Relaxed crystal structures

Li2SnSe3 (Cc), relaxed in r2SCAN+rVV10:
{"group": "Cc", "cell": {"a": 12.522, "b": 7.21, "c": 7.826, "beta": 120.98}, "sites": [["Li", "4a", 0, 0.0658, 0], ["Li", "4a", 0.1739, 0.4123, 0.5264], ["Sn", "4a", 0.3172, 0.0852, -0.0068], ["Se", "4a", 0.1235, 0.0972, 0.3746], ["Se", "4a", 0.2921, 0.4174, 0.897], ["Se", "4a", 0.4575, 0.0797, 0.3828]]}

Cu2SiSe3 (Cc), relaxed in HSEsol:
{"group": "Cc", "cell": {"a": 6.631, "b": 11.683, "c": 6.613, "beta": 108.17}, "sites": [["Cu", "4a", 0, 0.0878, 0], ["Cu", "4a", 0.0093, 0.2552, 0.5019], ["Si", "4a", 0.0277, 0.4158, 0.0236], ["Se", "4a", 0.3822, 0.4155, 0.12], ["Se", "4a", 0.3894, 0.0773, 0.1463], ["Se", "4a", 0.388, 0.2402, 0.6244]]}

CuSn2As3 (Cc), relaxed in r2SCAN+rVV10:
{"group": "Cc", "cell": {"a": 7.182, "b": 12.439, "c": 7.197, "beta": 109.65}, "sites": [["Cu", "4a", 0, 0.0806, 0], ["Sn", "4a", 0.0051, 0.2447, 0.5132], ["Sn", "4a", 0.0246, 0.418, 0.0144], ["As", "4a", 0.353, 0.0829, 0.1248], ["As", "4a", 0.3941, 0.2626, 0.623], ["As", "4a", 0.4086, 0.4317, 0.1547]]}

Li2SiSe3 (Cc), relaxed in r2SCAN+rVV10:
{"group": "Cc", "cell": {"a": 6.772, "b": 12.479, "c": 6.571, "beta": 103.32}, "sites": [["Li", "4a", 0, 0.0942, 0], ["Li", "4a", 0.0186, 0.2529, 0.5119], ["Si", "4a", 0.0373, 0.4185, 0.0324], ["Se", "4a", 0.3731, 0.4189, 0.1074], ["Se", "4a", 0.4031, 0.0694, 0.168], ["Se", "4a", 0.3954, 0.2282, 0.6278]]}
